Relaxed structures from a DFT study of an ordered monolayer of the phosphonic acid C11H23O3P (R-PO(OH)2 → RPO3H* + ½ H2, R = undec-10-enyl) on bare Co(0001)

They can include metastable forms, forms that only their symmetry keeps from distorting, and reference structures, such as a clean host or a free molecule. Many lattices were held, and may come from another functional. Learned potentials proposed many of the starting structures, and made any amorphous part.

A slab (11 C, 16 Co, 22 H, 3 O and 1 P atoms, net moment 26.7 μB), relaxed in rev-vdW-DF2 with the first 8 atoms held:
53
Lattice="-4.9267 0 0 0 -4.2666 0 0 0 42" pbc="T T F"
Co -2.463 -2.844 1
Co 0 -2.844 1
Co -3.695 -0.711 1
Co -1.232 -0.711 1
Co -3.695 -3.555 3.001
Co -1.232 -3.555 3.001
Co -2.463 -1.422 3.001
Co 0 -1.422 3.001
Co -4.925 -2.84 5.027
Co -2.473 -2.84 5.043
Co -1.246 -0.723 5.037
Co -3.683 -0.714 5.053
Co -1.241 -3.552 6.931
Co -3.718 -3.561 6.976
Co -2.456 -1.456 7.049
Co -0.012 -1.404 6.962
O -4.546 -4.237 8.725
O -2.633 -1.599 9.135
P -3.574 -0.554 9.786
H -2.579 -2.844 9.87
O -2.701 -3.702 10.459
H -0.071 -2.193 10.754
C -4.564 -1.247 11.126
H -0.484 -0.546 11.248
H -2.969 -2.133 12.309
C -3.824 -1.451 12.456
H -3.405 -0.486 12.795
H -0.274 -2.963 13.181
C -4.741 -2.02 13.542
H -0.657 -1.322 13.719
H -3.17 -2.989 14.671
C -4.007 -2.285 14.857
H -3.535 -1.346 15.21
H -0.473 -3.77 15.599
C -4.904 -2.846 15.962
H -0.796 -2.129 16.174
H -3.327 -3.868 17.037
C -4.146 -3.153 17.255
H -3.65 -2.23 17.616
H -0.607 -0.372 18.01
C -0.102 -3.719 18.369
H -0.913 -3 18.6
H -3.45 -0.502 19.419
C -4.249 -4.035 19.646
H -3.73 -3.124 19.999
H -0.741 -1.21 20.409
C -0.204 -0.313 20.782
H -0.979 -3.838 21.046
H -3.579 -1.457 21.873
C -4.337 -0.672 22.003
C -4.477 -0.099 23.201
H -0.291 -3.579 23.372
H -3.857 -0.392 24.051

A slab (11 C, 16 Co, 22 H, 3 O and 1 P atoms, net moment 26.9 μB), relaxed in rev-vdW-DF2 with the first 8 atoms held:
53
Lattice="2.4633 4.2666 0 -4.9267 0 0 0 0 42" pbc="T T F"
Co -2.463 1.422 1
Co 0 1.422 1
Co -1.232 3.555 1
Co 1.232 3.555 1
Co -3.695 0.711 3.001
Co -1.232 0.711 3.001
Co -2.463 2.844 3.001
Co 0 2.844 3.001
Co -2.476 1.419 5.031
Co 0.016 1.42 5.041
Co -1.227 3.563 5.042
Co 1.225 3.56 5.028
Co -1.24 0.726 6.933
Co -2.489 2.847 6.939
Co -3.687 0.688 7.034
Co 0.001 2.836 6.979
O -0.886 2.107 8.7
O -3.77 0.621 9.166
H -2.189 0.138 9.606
P -0.205 1.105 9.663
O 1.229 4.157 9.834
H -1.944 2.845 11.226
C -0.059 1.783 11.325
H 0.623 2.644 11.271
H 0.434 1.007 11.938
C -1.411 2.178 11.927
H -2.045 1.278 12.031
H -0.664 3.78 13.176
C -1.264 2.856 13.288
H 1.732 3.837 13.268
C -2.601 3.191 13.944
H -0.679 2.203 13.965
H -3.193 2.262 14.062
H -4.32 0.533 15.185
H -1.911 0.601 15.311
C -2.452 3.872 15.303
H -1.858 3.222 15.974
C 1.145 4.207 15.973
H 0.549 3.28 16.084
H -0.569 1.538 17.228
C -1.149 0.601 17.34
H -3.085 1.576 17.413
C -2.47 0.904 18.042
H 1.928 4.215 17.99
H -0.591 4.236 18.145
H -1.716 2.478 19.315
C -2.272 1.526 19.431
H 0.683 2.503 19.67
H -1.633 0.862 20.04
C -3.559 1.789 20.149
C -3.923 1.207 21.295
H -3.269 0.49 21.8
H 0.047 1.426 21.775

A slab (11 C, 16 Co, 22 H, 3 O and 1 P atoms, net moment 26.7 μB), relaxed in rev-vdW-DF2 with the first 8 atoms held:
53
Lattice="-4.9267 0 0 0 -4.2666 0 0 0 42" pbc="T T F"
Co -2.463 -2.844 1
Co 0 -2.844 1
Co -3.695 -0.711 1
Co -1.232 -0.711 1
Co -3.695 -3.555 3.001
Co -1.232 -3.555 3.001
Co -2.463 -1.422 3.001
Co 0 -1.422 3.001
Co -2.453 -2.852 5.042
Co -0.008 -2.843 5.046
Co -3.697 -0.712 5.017
Co -1.226 -0.7 5.051
Co -2.457 -1.422 6.94
Co -3.674 -3.575 6.96
Co -1.228 -3.514 7.049
Co -4.907 -1.414 6.963
O -4.012 -0.685 8.663
O -0.982 -3.327 9.174
P -4.925 -0.091 9.777
H -0.974 -2.076 9.916
O -0.815 -1.22 10.503
H -3.393 -2.742 10.554
C -3.812 -3.659 11.006
H -2.975 -0.115 11.049
C -4.349 -3.385 12.415
H -0.258 -2.667 12.374
H -2.787 -1.937 12.802
H -4.744 -0.052 12.855
C -3.231 -2.823 13.299
H -2.411 -3.566 13.368
H -4.475 -1.662 14.638
C -3.682 -2.432 14.705
H -2.043 -1.061 15.042
H -4.149 -3.306 15.202
H -1.751 -2.698 15.639
C -2.528 -1.912 15.562
H -3.692 -0.664 16.897
C -2.935 -1.469 16.966
H -1.238 -0.161 17.273
H -3.436 -2.311 17.486
C -1.75 -0.99 17.803
H -1.003 -1.805 17.875
H -2.864 -3.97 19.144
C -2.13 -0.529 19.209
H -0.411 -3.521 19.475
H -2.643 -1.351 19.743
C -0.919 -0.07 20.033
H -0.186 -0.894 20.116
C -1.286 -3.85 21.402
H -2.019 -3.032 21.444
H -0.069 -0.89 22.548
C -0.797 -0.073 22.544
H -1.107 -3.944 23.513

A slab (11 C, 16 Co, 22 H, 3 O and 1 P atoms, net moment 26.7 μB), relaxed in rev-vdW-DF2 with the first 8 atoms held:
53
Lattice="-4.9267 0 0 0 -4.2666 0 0 0 42" pbc="T T F"
Co -2.463 -2.844 1
Co 0 -2.844 1
Co -3.695 -0.711 1
Co -1.232 -0.711 1
Co -3.695 -3.555 3.001
Co -1.232 -3.555 3.001
Co -2.463 -1.422 3.001
Co 0 -1.422 3.001
Co -2.455 -2.852 5.038
Co -0.009 -2.844 5.043
Co -3.699 -0.713 5.013
Co -1.228 -0.7 5.048
Co -2.46 -1.424 6.936
Co -3.678 -3.578 6.957
Co -1.229 -3.514 7.045
Co -4.913 -1.417 6.958
O -4.015 -0.677 8.654
O -0.977 -3.311 9.17
P -4.92 -0.074 9.771
H -0.965 -2.058 9.916
H -3.377 -2.727 10.517
O -0.807 -1.201 10.502
C -3.795 -3.637 10.986
H -2.959 -0.095 11.025
C -4.305 -3.343 12.401
H -0.194 -2.602 12.369
H -2.694 -1.942 12.739
H -4.719 -4.264 12.851
H -2.354 -3.581 13.298
C -3.15 -2.811 13.255
H -4.296 -1.603 14.644
C -3.529 -2.4 14.677
H -1.831 -1.086 14.908
H -3.998 -3.256 15.203
H -1.56 -2.728 15.498
C -2.312 -1.916 15.466
C -2.605 -1.45 16.891
H -3.34 -0.623 16.87
H -0.862 -0.181 17.036
H -3.084 -2.272 17.459
H -0.611 -1.826 17.628
C -1.341 -0.994 17.62
H -2.286 -3.938 19.057
H -4.736 -3.534 19.084
C -1.565 -0.51 19.052
H -2.028 -1.316 19.654
H -4.465 -0.898 19.729
C -0.259 -0.061 19.719
C -0.433 -3.8 21.111
H -1.152 -2.978 21.232
H -3.98 -0.802 22.105
C -4.701 -4.25 22.182
H -4.861 -3.82 23.174

A slab (11 C, 20 Co, 22 H, 3 O and 1 P atoms, net moment 33 μB), relaxed in rev-vdW-DF2 with the first 10 atoms held:
57
Lattice="-6.1583 -2.1333 0 0 -4.2666 0 0 0 42" pbc="T T F"
Co -3.695 -4.978 1
Co -4.927 -2.844 1
Co -2.463 -2.844 1
Co 0 -2.844 1
Co -1.232 -0.711 1
Co -4.927 -5.689 3.001
Co -3.695 -3.555 3.001
Co -1.232 -3.555 3.001
Co -2.463 -1.422 3.001
Co 0 -1.422 3.001
Co -6.14 -4.991 5.024
Co -2.471 -2.854 5.036
Co -1.225 -0.718 5.006
Co -3.708 -4.968 5.062
Co -4.897 -2.838 5.058
Co -1.225 -3.561 6.929
Co -2.446 -1.427 6.93
Co -0.016 -1.433 6.918
Co -4.956 -5.699 7.029
Co -3.658 -3.556 7.058
O -5.109 -5.635 9.013
O -3.373 -3.773 9.039
H -5.55 -2.54 9.697
P -4.507 -4.45 9.816
O -5.698 -3.47 10.15
H -2.541 -2.318 10.845
H -1.812 -0.752 11.17
C -3.965 -5.037 11.431
C -2.595 -1.446 11.52
H -4.764 -5.709 11.794
H -3.989 -4.15 12.09
H -0.841 -3.387 12.584
H -0.17 -1.779 12.884
C -2.324 -1.857 12.97
C -0.956 -2.484 13.216
H -3.113 -2.558 13.309
H -2.429 -0.966 13.621
H -5.362 -2.212 14.379
H -4.738 -4.847 14.657
C -0.738 -2.847 14.686
C -5.518 -5.564 14.985
H -1.518 -3.565 15.009
H -0.89 -1.944 15.309
H -3.725 -3.072 16.178
H -3.153 -1.422 16.449
C -5.31 -5.891 16.464
H -6.066 -2.366 16.789
C -3.914 -2.158 16.774
H -5.503 -4.983 17.067
H -2.079 -3.948 18.002
C -3.706 -2.475 18.263
C -2.343 -3.03 18.545
H -4.478 -3.208 18.573
H -3.874 -1.566 18.869
C -1.444 -2.487 19.372
H -0.462 -2.942 19.525
H -1.662 -1.573 19.932

A slab (11 C, 20 Co, 22 H, 3 O and 1 P atoms, net moment 33 μB), relaxed in rev-vdW-DF2 with the first 10 atoms held:
57
Lattice="-6.1583 -2.1333 0 0 -4.2666 0 0 0 42" pbc="T T F"
Co -3.695 -4.978 1
Co -4.927 -2.844 1
Co -2.463 -2.844 1
Co 0 -2.844 1
Co -1.232 -0.711 1
Co -4.927 -5.689 3.001
Co -3.695 -3.555 3.001
Co -1.232 -3.555 3.001
Co -2.463 -1.422 3.001
Co 0 -1.422 3.001
Co -3.686 -4.965 5.044
Co -4.912 -2.856 5.036
Co -0.004 -2.849 5.021
Co -1.229 -0.713 5.026
Co -2.472 -2.846 5.057
Co -4.92 -5.674 6.926
Co -6.151 -3.579 6.947
Co -1.202 -3.581 6.972
Co -2.451 -1.418 6.969
Co -3.721 -3.514 7.052
O -1.588 -0.657 8.674
O -3.517 -3.307 9.133
P -2.534 -4.325 9.757
H -3.521 -2.032 9.897
H -0.972 -2.735 10.449
O -3.343 -1.189 10.482
H -6.036 -2.847 10.926
C -1.501 -3.539 10.994
H -2.158 -3.047 11.731
C -0.491 -0.194 11.687
H -5.201 -5.038 12.012
H -1.025 -0.971 12.26
C -5.732 -5.795 12.613
H -4.177 -3.025 12.612
C -4.708 -2.39 13.346
H -3.156 -5.161 13.435
H -0.184 -3.107 13.351
H -5.227 -3.09 14.029
C -3.693 -1.564 14.134
H -2.123 -3.052 14.219
H -4.228 -5.165 14.838
C -2.686 -2.403 14.917
H -1.187 -0.846 15.072
H -3.229 -3.093 15.59
C -1.716 -1.555 15.739
H -0.026 -2.914 15.845
H -2.305 -0.932 16.438
C -0.695 -2.366 16.535
H -5.467 -2.859 16.921
H -1.221 -3.139 17.124
C -6.019 -3.631 17.487
H -3.338 -3.209 18.057
H -0.569 -0.952 18.144
C -5.066 -4.402 18.35
C -3.782 -4.084 18.542
H -5.48 -5.276 18.869
H -3.139 -4.67 19.204

A slab (11 C, 20 Co, 22 H, 3 O and 1 P atoms, net moment 33 μB), relaxed in rev-vdW-DF2 with the first 10 atoms held:
57
Lattice="-6.1583 -2.1333 0 0 -4.2666 0 0 0 42" pbc="T T F"
Co -3.695 -4.978 1
Co -4.927 -2.844 1
Co -2.463 -2.844 1
Co 0 -2.844 1
Co -1.232 -0.711 1
Co -4.927 -5.689 3.001
Co -3.695 -3.555 3.001
Co -1.232 -3.555 3.001
Co -2.463 -1.422 3.001
Co 0 -1.422 3.001
Co -3.687 -4.966 5.047
Co -4.914 -2.858 5.036
Co -0.008 -2.852 5.022
Co -1.232 -0.714 5.03
Co -2.472 -2.849 5.06
Co -4.921 -5.674 6.928
Co -6.152 -3.58 6.949
Co -1.203 -3.584 6.979
Co -2.453 -1.416 6.976
Co -3.724 -3.515 7.056
O -1.595 -0.644 8.687
O -3.527 -3.297 9.142
P -2.544 -4.314 9.768
H -3.533 -2.019 9.909
H -0.979 -2.728 10.464
O -3.354 -1.178 10.495
C -1.516 -3.525 11.01
H -6.067 -2.852 10.97
H -2.176 -3.022 11.737
C -0.52 -0.18 11.719
H -5.212 -5.039 12.033
H -1.066 -0.944 12.3
C -5.755 -5.781 12.641
H -4.213 -3.024 12.664
H -0.203 -3.076 13.37
C -4.744 -2.379 13.389
H -3.18 -5.163 13.478
H -5.274 -3.07 14.073
C -3.727 -1.557 14.178
H -2.166 -3.054 14.28
H -4.261 -5.148 14.874
C -2.731 -2.4 14.971
H -1.224 -0.85 15.14
H -3.284 -3.084 15.643
C -1.763 -1.556 15.801
H -0.077 -2.922 15.922
H -2.354 -0.932 16.497
C -0.753 -2.374 16.605
H -5.524 -2.873 17.016
H -1.288 -3.147 17.186
C -6.087 -3.646 17.571
H -3.399 -3.265 18.146
H -0.644 -0.968 18.22
C -5.15 -4.423 18.444
C -3.862 -4.126 18.639
H -5.581 -5.285 18.971
H -3.231 -4.717 19.308

A slab (11 C, 24 Co, 22 H, 3 O and 1 P atoms, net moment 39.4 μB), relaxed in rev-vdW-DF2 with the first 12 atoms held:
61
Lattice="-7.39 0 0 0 -4.2666 0 0 0 42" pbc="T T F"
Co -4.927 -2.844 1
Co -2.463 -2.844 1
Co 0 -2.844 1
Co -6.158 -0.711 1
Co -3.695 -0.711 1
Co -1.232 -0.711 1
Co -6.158 -3.555 3.001
Co -3.695 -3.555 3.001
Co -1.232 -3.555 3.001
Co -4.927 -1.422 3.001
Co -2.463 -1.422 3.001
Co 0 -1.422 3.001
Co -4.936 -2.853 5.037
Co -2.461 -2.853 5.02
Co -3.694 -0.718 5.02
Co -1.215 -0.726 5.034
Co -7.37 -2.838 5.055
Co -6.176 -0.706 5.061
Co -1.253 -3.568 6.933
Co -4.901 -1.423 6.939
Co -2.478 -1.427 6.948
Co -6.125 -3.556 7.023
Co -3.666 -3.555 6.952
Co -0.034 -1.437 7.047
O -5.747 -3.781 8.956
O -0.076 -1.397 9.054
H -0.483 -2.594 9.8
P -6.805 -0.22 9.815
O -0.569 -3.513 10.275
H -4.652 -2.273 10.508
H -3.967 -0.654 10.702
C -4.631 -1.397 11.181
C -6.038 -0.803 11.334
H -6.73 -1.533 11.793
H -2.643 -3.26 11.875
H -6.009 -4.198 12.012
H -1.982 -1.637 12.059
C -2.672 -2.368 12.527
C -4.08 -1.783 12.554
H -4.765 -2.515 13.028
H -4.093 -0.893 13.213
H -0.774 -4.251 13.307
H -0.06 -2.645 13.481
C -0.779 -3.348 13.946
C -2.175 -2.73 13.927
H -2.886 -3.438 14.398
H -2.187 -1.825 14.566
H -6.291 -0.977 14.721
H -5.564 -3.643 14.897
C -0.294 -3.712 15.348
C -6.29 -0.073 15.36
H -1.015 -0.143 15.813
H -0.298 -2.806 15.986
H -4.395 -2.025 16.113
C -4.469 -1.136 16.753
C -5.802 -0.449 16.766
H -6.554 -1.123 17.223
H -5.756 -3.818 17.407
H -2.455 -1.308 17.393
C -3.393 -0.749 17.444
H -3.413 -4.133 18.09

A slab (11 C, 24 Co, 22 H, 3 O and 1 P atoms, net moment 39.8 μB), relaxed in rev-vdW-DF2 with the first 12 atoms held:
61
Lattice="-1.2317 6.3999 0 -4.9267 0 0 0 0 42" pbc="T T F"
Co -4.927 1.422 1
Co -2.463 1.422 1
Co -3.695 3.555 1
Co -1.232 3.555 1
Co -4.927 5.689 1
Co -2.463 5.689 1
Co -3.695 0.711 3.001
Co -1.232 0.711 3.001
Co -4.927 2.844 3.001
Co -2.463 2.844 3.001
Co -3.695 4.978 3.001
Co -1.232 4.978 3.001
Co -4.922 1.435 5.028
Co -2.465 1.431 5.022
Co -1.229 3.537 5.048
Co -4.913 5.678 5.028
Co -2.473 5.678 5.023
Co -3.7 3.562 5.088
Co -3.704 0.703 6.926
Co -1.217 0.704 6.917
Co -1.226 4.987 6.918
Co -4.94 2.836 7.043
Co -2.467 2.81 6.994
Co -3.679 5.024 7.055
O -3.526 5.075 9.098
O -2.507 2.692 9.169
O -4.962 2.914 9.179
H -1.51 2.91 9.355
P -3.702 3.664 9.642
C -3.588 3.703 11.441
H -3.01 1.61 11.539
H -0.593 1.561 11.469
H -2.645 4.243 11.649
H -4.403 4.35 11.812
C -3.596 2.332 12.135
C -4.984 1.756 12.416
H -5.655 6.08 12.619
H -0.654 2.507 12.973
H -3.227 6.182 12.973
H -3.066 2.436 13.097
C -4.887 0.47 13.242
C -2.517 6.358 13.8
H -1.851 4.309 14.018
H -4.188 0.634 14.084
H -4.344 4.302 14.307
H -1.744 0.741 14.434
C -2.355 5.084 14.63
C -3.673 4.524 15.158
H -5.393 2.426 15.407
H -2.889 2.529 15.472
H -1.678 5.289 15.479
H -4.189 5.304 15.751
C -3.514 3.266 16.012
C -4.857 2.616 16.359
H -3.947 0.641 16.745
H -5.489 3.32 16.929
H -2.965 3.508 16.941
C -4.727 1.324 17.109
C -0.549 0.952 18.151
H -1.333 1.599 18.556
H -1.638 6.386 18.642

A slab (11 C, 24 Co, 22 H, 3 O and 1 P atoms, net moment 39.4 μB), relaxed in rev-vdW-DF2 with the first 12 atoms held:
61
Lattice="-7.39 0 0 0 -4.2666 0 0 0 42" pbc="T T F"
Co -4.927 -2.844 1
Co -2.463 -2.844 1
Co 0 -2.844 1
Co -6.158 -0.711 1
Co -3.695 -0.711 1
Co -1.232 -0.711 1
Co -6.158 -3.555 3.001
Co -3.695 -3.555 3.001
Co -1.232 -3.555 3.001
Co -4.927 -1.422 3.001
Co -2.463 -1.422 3.001
Co 0 -1.422 3.001
Co -2.464 -2.851 5.026
Co -7.384 -2.836 5.045
Co -4.928 -2.84 5.041
Co -3.693 -0.712 5.031
Co -1.213 -0.725 5.039
Co -6.175 -0.718 5.063
Co -1.247 -3.585 6.944
Co -6.156 -3.556 6.969
Co -3.662 -3.535 6.978
Co -4.886 -1.395 6.977
Co -2.451 -1.433 6.953
Co -0.029 -1.471 7.081
O -5.231 -0.034 8.642
O -7.126 -1.659 9.174
P -6.12 -0.648 9.768
H -7.102 -2.947 9.959
H -4.57 -2.282 10.347
O -6.884 -3.781 10.539
H -3.389 -0.017 10.653
C -5.005 -1.447 10.926
H -2.369 -2.093 11.51
C -3.885 -0.558 11.48
H -5.6 -1.894 11.74
H -1.282 -4.17 12.137
H -4.314 -4.065 12.156
C -2.84 -1.392 12.226
H -0.248 -2.098 12.833
C -1.754 -0.551 12.894
H -3.345 -2.019 12.986
H -6.465 -4.216 13.403
H -2.217 -4.142 13.638
C -0.674 -1.393 13.573
H -5.442 -2.125 14.172
C -6.94 -0.563 14.193
H -1.131 -2.025 14.358
H -4.321 -4.178 14.752
H -7.37 -4.112 14.916
C -5.877 -1.407 14.895
H -3.244 -2.096 15.313
C -4.753 -0.581 15.521
H -6.359 -2.022 15.678
H -2.078 -4.132 16.036
C -3.632 -1.44 16.119
H -5.171 -4.187 16.302
C -2.495 -0.646 16.686
H -4.036 -2.114 16.895
C -1.963 -0.822 17.899
H -1.13 -0.211 18.253
H -2.347 -1.587 18.581
